Relaxed point defects in LiAlS2 (I-42d)

Each is one defect in a periodic cell, named by the atoms that it adds and removes. Nearby atoms may have rearranged, and its site needn't be the most stable one. Unless it was free, the lattice is the bulk crystal's, which may come from another functional.

Li in place of one S atom (Al12Li13S23, charge -3), loosely relaxed in r2SCAN:
48
Lattice="2.7849 -8.3546 -5.1056 2.7849 8.3546 -5.1056 8.3546 -2.7849 5.1056" pbc="T T T"
Li 5.73 -2.643 -7.765
Li 5.709 2.398 -7.42
Al 7.535 0.379 -7.299
S 4.123 -4.096 -6.671
S 3.942 1.256 -6.229
S 7.023 -1.579 -6.136
Al 5.047 -5.723 -5.274
Al 5.86 0.203 -5.32
Li 8.189 2.602 -5.216
Li 2.833 -2.727 -5.109
Al 11.082 0.065 -5.092
Li 3.066 -7.945 -4.924
Li 8.316 -2.973 -4.864
Li 2.753 2.844 -4.95
S 6.568 -4.388 -3.932
S 4.398 -1.287 -3.91
S 4.467 4.181 -3.852
S 12.399 -4.036 -3.841
S 9.894 -1.373 -3.797
S 6.892 1.374 -3.589
Al 5.524 -2.823 -2.738
Li 2.823 0.046 -2.681
Li 8.156 -5.671 -2.634
Al 11.091 -2.763 -2.498
Al 5.625 2.798 -2.469
Li 8.451 0.005 -2.441
S 4.163 -4.076 -1.429
S 7.005 -1.667 -1.435
S 6.909 -7.17 -1.276
S 9.667 -4.103 -1.334
S 4.121 1.597 -1.334
S 9.748 -9.52 -1.224
S 1.476 -1.482 -1.215
S 9.829 1.632 -1.183
S 6.995 4.104 -1.214
Li 5.648 -0.048 -0.264
Al 2.962 -2.816 -0.035
Al 8.299 -2.849 -0.042
Al 8.383 2.871 0.041
Li 2.839 0.139 0.368
S 4.286 -1.494 1.084
S 9.474 -1.395 1.243
S 7.067 1.402 1.154
S 9.634 -6.988 1.337
S 7.124 -4.225 1.299
Al 8.291 0.067 2.534
Al 8.442 -5.531 2.589
Li 5.608 -2.74 2.565

Li in place of one S atom (Al12Li13S23, charge -2, atomic moments summing to 0.3 μB), relaxed in r2SCAN:
48
Lattice="2.7849 -8.3546 -5.1056 2.7849 8.3546 -5.1056 8.3546 -2.7849 5.1056" pbc="T T T"
Li 5.701 -2.674 -7.746
Li 5.782 2.486 -7.601
Al 7.641 0.459 -7.26
S 4.128 -4.113 -6.648
S 4.102 1.214 -6.309
S 7.005 -1.485 -6.149
Al 5.059 -5.687 -5.21
Al 5.707 0.031 -5.163
Li 2.797 -2.771 -5.126
Li 8.307 2.714 -5.127
Li 2.953 -7.999 -4.975
Li 2.798 2.807 -5.049
Li 8.335 -2.951 -4.91
S 6.591 -4.35 -3.914
S 12.414 -4.075 -3.878
S 9.93 -1.389 -3.796
S 4.335 -1.345 -3.848
S 4.414 4.163 -3.849
S 6.852 1.37 -3.694
Al 5.535 -2.845 -2.662
Li 2.782 0.056 -2.662
Li 8.19 -5.647 -2.622
Al 11.137 -2.793 -2.523
Li 8.416 0 -2.506
Al 5.587 2.77 -2.498
S 4.179 -4.08 -1.35
S 6.984 -1.63 -1.392
S 9.761 -9.519 -1.264
S 9.695 -4.077 -1.334
S 4.103 1.584 -1.316
S 6.98 4.066 -1.258
S 6.954 -7.132 -1.213
S 1.46 -1.488 -1.198
S 9.811 1.601 -1.237
Li 5.597 -0.057 -0.171
Al 8.349 -8.301 0.029
Al 2.929 -2.819 0.007
Al 8.326 -2.822 -0.043
Al 8.381 2.843 0
Li 2.783 0.143 0.284
S 4.161 -1.446 1.182
S 9.514 -1.371 1.224
S 7.064 1.413 1.153
S 7.15 -4.197 1.305
S 9.67 -6.994 1.36
Al 8.304 0.084 2.502
Al 8.443 -5.539 2.587
Li 5.586 -2.733 2.553

Li in place of one S atom (Al12Li13S23, charge -4, atomic moments summing to 0.2 μB), loosely relaxed in r2SCAN:
48
Lattice="2.7849 -8.3546 -5.1056 2.7849 8.3546 -5.1056 8.3546 -2.7849 5.1056" pbc="T T T"
Li 5.742 -2.663 -7.771
Li 5.685 2.548 -7.59
Al 7.505 0.367 -7.387
S 4.139 -4.117 -6.709
S 7.042 -1.589 -6.151
S 3.967 1.286 -6.25
Al 5.884 0.204 -5.356
Li 8.188 2.598 -5.242
Li 2.895 -2.845 -5.073
Al 11.071 0.054 -5.106
Al 4.715 -5.622 -4.938
Li 8.316 -2.999 -4.873
Li 2.767 2.852 -4.926
Li 3.099 -7.876 -4.8
S 6.615 -4.402 -3.905
S 4.418 -1.295 -3.929
S 12.395 -4.042 -3.823
S 9.892 -1.395 -3.805
S 4.494 4.182 -3.844
S 6.913 1.371 -3.62
Al 5.529 -2.851 -2.752
Li 2.844 0.06 -2.68
Li 8.179 -5.681 -2.616
Al 11.098 -2.761 -2.478
Li 8.455 -0.001 -2.455
Al 5.609 2.744 -2.453
S 4.169 -4.065 -1.401
S 7.013 -1.672 -1.442
S 6.898 -7.187 -1.292
S 9.698 -4.121 -1.307
S 4.107 1.6 -1.321
S 9.756 -9.532 -1.221
S 1.481 -1.497 -1.234
S 9.824 1.622 -1.165
S 6.995 4.077 -1.218
Li 5.647 -0.014 -0.324
Al 8.304 -2.856 -0.052
Al 2.971 -2.797 -0.023
Al 8.379 2.859 0.063
Li 2.914 0.188 0.284
S 4.317 -1.466 1.06
S 9.482 -1.41 1.225
S 7.064 1.379 1.159
S 9.571 -6.982 1.346
S 7.103 -4.214 1.289
Al 8.316 0.047 2.534
Al 8.41 -5.521 2.593
Li 5.593 -2.734 2.557

Al in place of one S atom (Al13Li12S23, charge +1), relaxed in r2SCAN:
48
Lattice="2.7849 -8.3546 -5.1056 2.7849 8.3546 -5.1056 8.3546 -2.7849 5.1056" pbc="T T T"
Li 5.662 -2.723 -7.661
Li 5.546 2.778 -7.523
Al 8.142 -0.15 -7.292
S 4.167 -4.225 -6.529
S 4.269 1.155 -6.318
S 6.979 -1.517 -6.005
Al 5.527 -5.628 -5.425
Li 2.811 -2.78 -5.129
Li 2.882 2.793 -5.093
Al 5.597 -0.079 -4.959
Al 11.144 0.027 -5.033
Li 8.435 -3.018 -4.824
Al 4.684 -7.848 -4.478
S 4.416 4.256 -3.85
S 6.643 -4.41 -3.824
S 12.414 -4.19 -3.822
S 6.92 1.381 -3.84
S 4.281 -1.43 -3.742
S 9.985 -1.404 -3.75
Li 8.285 -5.672 -2.556
Al 5.566 -2.869 -2.585
Li 2.838 0.131 -2.627
Al 5.746 2.882 -2.649
Al 11.2 -2.817 -2.499
Li 8.423 -0.003 -2.512
S 4.333 1.64 -1.486
S 9.751 -9.461 -1.305
S 9.742 -4.071 -1.305
S 6.978 -1.615 -1.339
S 7.089 4.135 -1.32
S 6.906 -7.166 -1.188
S 4.195 -4.038 -1.224
S 1.451 -1.37 -1.189
S 9.837 1.6 -1.241
Li 10.368 5.097 -0.734
Li 5.621 0.051 -0.194
Al 8.396 -2.783 -0.038
Al 2.854 -2.738 0.004
Al 8.365 2.801 -0.007
Li 5.646 -5.536 0.06
S 9.598 -1.346 1.216
S 3.936 -1.139 1.176
S 7.071 1.411 1.177
S 9.661 -6.94 1.336
S 7.175 -4.096 1.365
Li 5.522 -2.565 2.429
Al 8.357 0.076 2.456
Al 8.406 -5.541 2.561

Al in place of one S atom (Al13Li12S23, charge -1), loosely relaxed in r2SCAN:
48
Lattice="2.7849 -8.3546 -5.1056 2.7849 8.3546 -5.1056 8.3546 -2.7849 5.1056" pbc="T T T"
Li 5.674 -2.685 -7.692
Li 5.807 2.644 -7.5
Al 8.114 0.155 -7.376
S 4.209 -4.191 -6.491
S 4.253 1.138 -6.356
S 7.018 -1.39 -6.109
Li 2.843 2.757 -5.153
Al 5.528 -5.527 -5.11
Li 2.841 -2.802 -5.062
Li 8.469 -2.9 -5.006
Al 5.586 -0.09 -5.003
Al 4.171 -7.475 -4.317
S 12.377 -4.252 -3.903
S 4.354 4.197 -3.88
S 6.84 -4.145 -3.776
S 9.997 -1.458 -3.803
S 6.84 1.389 -3.837
S 4.308 -1.379 -3.685
Al 11.225 -2.863 -2.559
Li 8.374 -0.063 -2.601
Al 5.628 2.839 -2.606
Li 8.325 -5.617 -2.532
Al 5.63 -2.774 -2.497
Li 2.78 0.119 -2.398
S 9.66 -9.565 -1.518
S 1.402 -1.653 -1.44
S 7.062 4.086 -1.385
S 9.797 -4.051 -1.266
S 9.766 1.488 -1.345
S 4.276 1.675 -1.307
S 4.254 -3.986 -1.175
S 7 -1.525 -1.202
S 7.014 -7.132 -1.135
Li 10.737 5.234 -0.555
Al 8.357 2.756 -0.086
Al 8.425 -8.44 -0.018
Li 5.623 -5.583 0.029
Al 8.429 -2.789 0.009
Al 2.762 -2.726 -0.022
Li 5.514 0.056 -0.001
S 3.78 -1.153 1.209
S 7.117 1.406 1.207
S 9.731 -7.133 1.282
S 7.203 -4.215 1.261
S 9.649 -1.368 1.271
Li 5.463 -2.67 2.266
Al 8.42 -5.718 2.447
Al 8.406 0.068 2.515

Al in place of one S atom (Al13Li12S23, charge -3), loosely relaxed in r2SCAN:
48
Lattice="2.7849 -8.3546 -5.1056 2.7849 8.3546 -5.1056 8.3546 -2.7849 5.1056" pbc="T T T"
Li 5.731 -2.675 -7.736
Li 5.509 2.848 -7.531
S 4.271 -4.171 -6.585
S 7.044 -1.303 -6.252
S 4.17 1.185 -6.233
Li 2.931 -2.845 -5.068
Li 8.434 -2.83 -5.09
Al 5.627 -0.089 -5.053
Al 5.424 -5.605 -5.004
Li 2.806 2.762 -5.029
Al 3.776 -7.066 -4.114
S 12.398 -4.234 -3.9
S 4.42 4.148 -3.874
S 6.899 -4.136 -3.824
S 10.019 -1.448 -3.831
S 6.898 1.362 -3.839
S 4.369 -1.37 -3.693
Al 5.393 -8.199 -2.73
Li 8.342 -5.613 -2.556
Al 5.644 -2.822 -2.552
Al 11.28 -2.808 -2.559
Li 8.405 -0.082 -2.598
Al 11.147 2.664 -2.643
Al 5.673 2.783 -2.577
Li 2.461 0.376 -1.849
S 9.657 -9.598 -1.553
S 1.366 -1.708 -1.365
S 7.015 -7.187 -1.284
S 9.835 -4.051 -1.286
S 4.242 -4.035 -1.254
S 9.762 1.474 -1.297
S 7.095 4.051 -1.35
S 7.027 -1.562 -1.233
S 4.338 1.685 -1.24
Li 10.842 5.309 -0.458
Al 8.428 -8.424 -0.082
Li 5.614 -5.674 -0.131
Al 2.838 -2.781 -0.031
Al 8.444 -2.817 -0.007
Li 5.526 -0.015 0
Al 8.363 2.738 -0.024
S 9.619 -7.026 1.226
S 7.167 -4.241 1.206
S 7.129 1.361 1.224
S 4.017 -1.43 1.255
S 9.639 -1.431 1.31
Li 5.568 -2.816 2.33
Al 8.439 0.037 2.558

Al in place of one S atom (Al13Li12S23, charge +4, atomic moments summing to 0.4 μB), relaxed in r2SCAN:
48
Lattice="2.7849 -8.3546 -5.1056 2.7849 8.3546 -5.1056 8.3546 -2.7849 5.1056" pbc="T T T"
Li 5.502 -2.793 -7.765
Li 5.42 2.916 -7.489
Al 8.664 -0.397 -7.041
S 4.075 -4.251 -6.422
S 4.231 1.211 -6.392
S 6.913 -1.399 -6.323
Al 5.66 -5.253 -5.363
Al 5.562 -0.027 -5.08
Al 5.549 5.424 -5.076
Li 8.339 2.796 -5.021
Li 8.324 -2.875 -4.854
S 4.33 -1.463 -3.879
S 12.33 -4.18 -3.802
S 9.93 -1.35 -3.818
S 6.861 1.309 -3.802
S 4.299 4.115 -3.809
S 6.724 -4.338 -3.711
Li 2.707 -0.044 -3.033
Al 5.716 2.808 -2.676
Li 8.413 -5.598 -2.51
Al 5.526 -2.792 -2.542
Al 11.124 -2.774 -2.527
Li 8.44 0.001 -2.481
Li 8.465 5.502 -2.389
S 6.944 -1.546 -1.356
S 4.044 1.495 -1.352
S 9.726 -9.498 -1.259
S 9.709 -3.996 -1.284
S 6.878 4.054 -1.252
S 6.983 -7.071 -1.168
S 4.188 -4.051 -1.22
S 1.511 -1.407 -1.171
S 9.791 1.635 -1.232
Li 11.087 -5.487 -0.05
Al 8.322 -2.743 -0.057
Li 11.132 -0.036 -0.085
Li 5.812 0.059 -0.108
Al 2.719 0.169 -0.073
Li 10.779 5.46 -0.141
Al 8.321 2.818 0.008
Al 8.428 -8.285 0.129
S 9.535 -1.322 1.2
S 3.959 -1.248 1.231
S 9.652 -6.839 1.342
S 7.084 -4.092 1.285
S 7.068 1.438 1.256
Al 8.237 -5.546 2.468
Al 8.304 0.029 2.482

Al in place of one S atom (Al13Li12S23, charge -2, atomic moments summing to 0.3 μB), loosely relaxed in r2SCAN:
48
Lattice="2.7849 -8.3546 -5.1056 2.7849 8.3546 -5.1056 8.3546 -2.7849 5.1056" pbc="T T T"
Li 5.713 -2.688 -7.715
Al 8.249 0.086 -7.656
Li 5.437 2.872 -7.426
S 4.251 -4.206 -6.575
S 7.057 -1.358 -6.201
S 4.166 1.155 -6.241
Al 5.453 -5.607 -5.067
Li 2.886 -2.836 -5.125
Al 5.643 -0.084 -5.06
Li 2.796 2.778 -5.076
Li 8.451 -2.853 -5.027
Al 3.859 -7.081 -3.955
S 12.379 -4.251 -3.886
S 4.39 4.168 -3.891
S 6.862 -4.167 -3.828
S 4.36 -1.408 -3.75
S 10.03 -1.434 -3.81
S 6.874 1.375 -3.833
Li 8.317 -5.634 -2.559
Al 11.251 -2.832 -2.551
Li 8.413 -0.052 -2.601
Al 5.619 2.784 -2.587
Al 5.639 -2.826 -2.548
Li 2.82 0.064 -2.466
S 9.68 -9.58 -1.516
S 9.798 -4.062 -1.298
S 1.399 -1.583 -1.342
S 7.008 -1.546 -1.262
S 9.783 1.519 -1.315
S 4.243 1.617 -1.316
S 7.033 4.038 -1.34
S 7.038 -7.175 -1.204
S 4.227 -4.012 -1.24
Li 10.813 5.371 -0.365
Li 5.615 -5.64 -0.079
Al 8.468 -8.411 -0.022
Al 8.417 -2.803 -0.031
Al 2.824 -2.74 -0.013
Li 5.499 -0.003 -0.016
Al 8.348 2.744 -0.044
S 7.165 -4.207 1.225
S 7.104 1.363 1.197
S 9.664 -6.989 1.272
S 4.016 -1.4 1.28
S 9.622 -1.407 1.266
Li 5.555 -2.807 2.384
Al 8.397 -5.613 2.49
Al 8.406 0.049 2.516

Al in place of one Li atom (Al13Li11S24, charge +2), loosely relaxed in r2SCAN:
48
Lattice="2.7849 -8.3546 -5.1056 2.7849 8.3546 -5.1056 8.3546 -2.7849 5.1056" pbc="T T T"
Li 5.593 -2.814 -7.589
Al 8.364 -0.095 -7.588
Li 5.526 2.829 -7.636
S 4.156 -4.341 -6.366
S 4.209 1.268 -6.381
S 6.953 -1.273 -6.329
Al 5.568 -5.579 -5.152
Al 13.915 -2.784 -5.101
Al 5.568 0.012 -5.076
Al 11.124 0.009 -5.059
Li 2.811 2.79 -5.108
Li 8.302 -2.854 -5.023
Al 5.56 5.569 -5.042
S 4.243 -7.078 -3.872
S 12.471 -4.095 -3.888
S 6.723 -4.263 -3.762
S 4.312 -1.394 -3.844
S 9.908 -1.403 -3.841
S 6.81 1.417 -3.828
S 4.306 4.198 -3.8
Li 8.373 -5.583 -2.574
Li 2.831 0.02 -2.59
Li 8.337 0.003 -2.576
Li 8.316 5.521 -2.601
Al 5.533 -2.769 -2.546
Al 11.147 -2.713 -2.514
Al 5.568 2.789 -2.547
S 6.994 -7.154 -1.309
S 4.093 -3.977 -1.292
S 9.778 -4.03 -1.333
S 6.967 -1.546 -1.307
S 4.175 1.533 -1.274
S 9.768 1.547 -1.292
S 6.951 4.039 -1.253
S 9.848 -9.673 -1.23
S 1.285 -1.445 -1.222
Li 5.536 -5.562 -0.054
Al 8.364 -2.794 -0.064
Al 8.353 2.764 -0.067
Li 11.135 -5.545 -0.018
Li 5.606 0.012 -0.023
S 7.096 -4.164 1.222
S 9.625 -1.43 1.236
S 9.594 -6.931 1.267
S 4.027 -1.376 1.267
S 7.174 1.4 1.288
Al 8.283 -5.563 2.486
Al 8.449 -0.008 2.486

One interstitial Li atom (Al24Li25S48, charge +1), relaxed in r2SCAN:
97
Lattice="-8.3546 -8.3546 -5.1056 -8.3546 8.3546 5.1056 -5.5697 5.5697 -10.2113" pbc="T T T"
S -12.367 -1.381 -14.029
Li -13.924 -0.012 -12.765
S -12.523 -4.02 -11.474
S -18.103 1.539 -11.473
S -12.516 1.584 -11.468
Al -13.918 -2.786 -10.205
Li -11.121 -0.106 -10.207
Al -14.022 2.787 -10.206
Al -8.256 2.782 -10.21
Li -16.727 5.574 -10.198
Li -11.138 2.785 -10.001
S -9.589 -4.177 -8.926
S -12.693 -1.392 -8.918
S -15.194 1.378 -8.922
S -9.581 1.437 -8.912
S -12.696 4.132 -8.907
S -18.257 4.172 -8.929
S -7.085 4.198 -8.929
S -15.143 6.941 -8.936
S -9.581 6.969 -8.922
Li -11.148 -2.801 -7.656
Al -19.493 5.563 -7.658
Li -16.697 8.339 -7.673
Li -11.134 8.366 -7.655
Al -13.949 -0.017 -7.644
Al -8.352 -0.014 -7.621
Li -16.728 2.787 -7.633
Li -5.551 2.79 -7.644
Al -13.925 5.587 -7.615
Al -8.336 5.587 -7.649
Li -11.143 2.789 -7.345
S -9.746 -6.804 -6.372
S -15.335 -1.248 -6.368
S -9.769 -1.239 -6.384
S -6.97 1.252 -6.376
S -15.306 4.327 -6.365
S -18.082 6.796 -6.396
S -12.512 6.813 -6.374
S -6.948 6.817 -6.373
S -15.293 9.877 -6.393
S -12.577 1.208 -6.336
S -9.706 4.366 -6.334
Al -11.127 -5.565 -5.096
Li -8.372 -2.793 -5.124
Al -11.154 -0.016 -5.082
Al -5.564 0.012 -5.118
Li -13.941 2.779 -5.065
Li -8.343 2.789 -5.066
Li -2.787 2.788 -5.087
Al -16.709 5.564 -5.096
Al -11.13 5.586 -5.072
Li -13.905 8.35 -5.083
Li -8.371 8.338 -5.103
Al -11.142 11.137 -5.1
S -6.826 -1.379 -3.854
S -9.893 -4.174 -3.815
S -12.392 -1.408 -3.821
S -15.484 1.38 -3.816
S -9.912 1.39 -3.834
S -4.336 1.386 -3.819
S -12.376 4.181 -3.826
S -6.799 4.184 -3.819
S -15.487 6.978 -3.826
S -9.9 6.971 -3.8
S -12.376 9.752 -3.817
Al -5.568 -2.783 -2.655
Al -11.159 -2.799 -2.552
Li -8.366 0.012 -2.559
Al -11.143 2.783 -2.55
Li -13.93 5.575 -2.554
Li -13.932 -0.007 -2.55
Li -2.774 0.02 -2.55
Al -16.71 2.781 -2.548
Al -5.562 2.793 -2.549
Li -8.358 5.563 -2.543
Al -11.141 8.366 -2.537
S -4.192 -1.579 -1.256
S -9.773 -1.531 -1.289
S -12.532 1.538 -1.281
S -6.971 1.554 -1.292
S -15.319 4.026 -1.28
S -9.752 4.015 -1.273
S -4.171 4.017 -1.264
S -12.539 7.12 -1.278
S -9.759 9.601 -1.254
Li -16.685 0.021 -0.004
Li -5.585 0.104 0.011
Al -13.93 2.774 -0.022
Al -8.355 2.785 -0.002
Li -11.127 5.581 -0.021
Li -5.576 5.561 -0.004
Al -8.37 8.353 0.01
S -12.673 4.166 1.249
S -7.115 4.17 1.274
S -9.601 6.957 1.292
Al -8.338 5.571 2.547
S -6.963 6.807 3.835

One Li vacancy (Al24Li23S48, charge -1), relaxed in r2SCAN:
95
Lattice="-8.3546 -8.3546 -5.1056 -8.3546 8.3546 5.1056 -5.5697 5.5697 -10.2113" pbc="T T T"
S -12.388 -1.413 -14.078
Li -13.921 -0.045 -12.821
S -12.521 -4.023 -11.486
S -18.091 1.549 -11.488
S -12.547 1.541 -11.508
Li -11.133 -5.564 -10.203
Al -13.919 -2.784 -10.234
Li -11.144 -0.008 -10.233
Al -13.924 2.781 -10.224
Al -8.34 2.799 -10.181
Li -16.725 5.565 -10.211
S -7.107 4.195 -8.973
S -9.584 -4.176 -8.925
S -12.691 -1.39 -8.934
S -15.166 1.397 -8.939
S -9.606 1.377 -8.936
S -18.259 4.168 -8.933
S -12.693 4.179 -8.942
S -15.164 6.961 -8.941
S -9.591 6.976 -8.936
Li -11.139 -2.786 -7.657
Al -13.927 0.003 -7.662
Al -8.353 0.006 -7.664
Li -16.719 2.788 -7.659
Li -11.136 2.788 -7.663
Li -5.578 2.828 -7.709
Al -19.519 5.591 -7.698
Al -13.928 5.571 -7.66
Al -8.331 5.551 -7.707
Li -16.715 8.361 -7.657
Li -11.133 8.361 -7.662
S -15.315 -1.23 -6.381
S -9.747 -1.226 -6.378
S -12.531 1.237 -6.382
S -6.949 1.24 -6.394
S -15.315 4.333 -6.381
S -9.746 4.341 -6.392
S -18.099 6.798 -6.391
S -12.536 6.809 -6.384
S -6.97 6.801 -6.383
S -15.33 9.905 -6.384
S -9.733 -6.815 -6.34
Al -11.125 -5.578 -5.132
Li -8.351 -2.79 -5.11
Al -11.142 0.002 -5.096
Al -5.566 0.007 -5.102
Li -13.929 2.784 -5.097
Li -8.347 2.793 -5.124
Al -16.721 5.567 -5.105
Al -11.13 5.572 -5.117
Li -8.354 8.349 -5.117
Li -13.933 8.367 -5.109
Al -11.158 11.157 -5.132
S -9.91 -4.166 -3.836
S -12.388 -1.37 -3.813
S -6.805 -1.39 -3.83
S -15.479 1.407 -3.828
S -9.9 1.405 -3.834
S -4.325 1.387 -3.817
S -12.373 4.187 -3.836
S -6.799 4.18 -3.838
S -15.474 6.96 -3.831
S -9.901 6.962 -3.828
S -12.372 9.742 -3.832
Al -11.146 -2.786 -2.562
Li -8.354 0.004 -2.555
Al -11.145 2.791 -2.551
Al -5.563 2.792 -2.554
Li -8.346 5.571 -2.557
Al -11.137 8.363 -2.556
Al -5.563 -2.785 -2.549
Li -13.977 -0.002 -2.501
Li -2.745 0.01 -2.498
Al -16.734 2.764 -2.505
Li -13.927 5.57 -2.547
S -4.182 -1.556 -1.267
S -9.749 -1.546 -1.28
S -12.527 1.557 -1.279
S -6.965 1.558 -1.276
S -15.306 4.024 -1.276
S -9.743 4.026 -1.282
S -4.195 4.037 -1.273
S -12.528 7.123 -1.274
S -9.743 9.587 -1.27
Li -5.559 0.007 0
Al -13.941 2.767 0.027
Al -8.352 2.797 0.008
Li -11.134 5.574 0.006
Li -5.578 5.577 0.02
Al -8.354 8.355 0.023
S -12.684 4.19 1.273
S -7.126 4.18 1.288
S -9.594 6.958 1.278
Al -8.338 5.597 2.596
S -6.983 6.818 3.866

Li in place of one Al atom (Al23Li25S48, charge -2), relaxed in r2SCAN:
96
Lattice="-8.3546 -8.3546 -5.1056 -8.3546 8.3546 5.1056 -5.5697 5.5697 -10.2113" pbc="T T T"
S -12.34 -1.416 -14.04
Li -13.967 -0.073 -12.753
S -12.461 -4.099 -11.554
S -18.104 1.529 -11.507
S -12.541 1.531 -11.5
Li -11.174 -0.057 -10.187
Li -16.663 -0.037 -10.234
Al -13.936 2.748 -10.205
Al -19.47 2.781 -10.219
Al -8.358 2.791 -10.195
Li -11.152 5.523 -10.209
Li -5.574 5.566 -10.16
S -18.194 4.184 -9.011
S -9.648 6.936 -8.997
S -9.602 -4.171 -8.912
S -12.614 -1.319 -8.864
S -15.16 1.398 -8.898
S -9.599 1.384 -8.944
S -12.699 4.151 -8.926
S -7.152 4.187 -8.93
S -15.169 6.952 -8.917
Li -11.205 -2.742 -7.666
Al -13.839 -0.006 -7.666
Li -16.719 2.786 -7.665
Al -13.929 5.55 -7.65
Li -16.723 8.348 -7.65
Li -11.134 8.331 -7.68
Al -8.362 0.008 -7.65
Li -11.142 2.766 -7.635
Li -5.529 2.846 -7.648
Al -19.496 5.473 -7.646
Al -8.347 5.654 -7.636
S -9.746 -6.812 -6.367
S -15.303 -1.205 -6.375
S -9.736 -1.223 -6.352
S -6.956 1.245 -6.4
S -15.32 4.325 -6.357
S -9.763 4.34 -6.41
S -18.092 6.79 -6.412
S -12.539 6.794 -6.376
S -7.031 6.877 -6.44
S -15.323 9.903 -6.382
S -12.55 1.295 -6.3
Li -8.359 -2.79 -5.108
Al -16.704 0.002 -5.116
Al -11.145 0.02 -5.097
Al -5.57 0.027 -5.102
Li -13.933 2.806 -5.052
Li -8.324 2.83 -5.086
Li -2.846 2.82 -5.117
Al -16.736 5.571 -5.103
Al -11.11 5.572 -5.106
Li -5.568 5.567 -5.1
Li -13.931 8.348 -5.107
S -9.91 -4.18 -3.865
S -12.368 9.732 -3.861
S -12.377 -1.398 -3.829
S -6.805 -1.398 -3.843
S -15.487 1.395 -3.81
S -9.89 1.394 -3.815
S -4.353 1.378 -3.789
S -6.893 4.106 -3.768
S -12.364 4.201 -3.808
S -15.483 6.959 -3.825
S -9.894 6.96 -3.808
Al -11.137 -2.809 -2.569
Al -5.587 -2.799 -2.555
Li -13.927 -0.009 -2.555
Li -8.341 -0.001 -2.551
Al -5.669 2.795 -2.567
Li -8.292 5.531 -2.56
Al -11.136 8.362 -2.557
Li -2.797 0.009 -2.541
Al -16.726 2.79 -2.541
Al -11.12 2.796 -2.549
Li -13.928 5.58 -2.545
S -9.73 -1.571 -1.3
S -4.186 -1.567 -1.287
S -12.527 1.551 -1.292
S -15.31 4.019 -1.275
S -4.2 3.995 -1.294
S -12.538 7.129 -1.276
S -9.757 9.598 -1.262
S -6.968 1.486 -1.215
S -9.762 4.02 -1.233
Li -11.109 0.002 -0.043
Al -13.926 2.765 0.006
Al -8.351 2.763 0.005
Al -2.825 2.777 -0.009
Li -11.148 5.584 0.007
Li -5.568 5.565 -0.047
S -12.69 4.177 1.268
S -7.122 4.177 1.278
S -9.594 6.97 1.283
Al -8.358 5.57 2.555
S -6.967 6.803 3.836
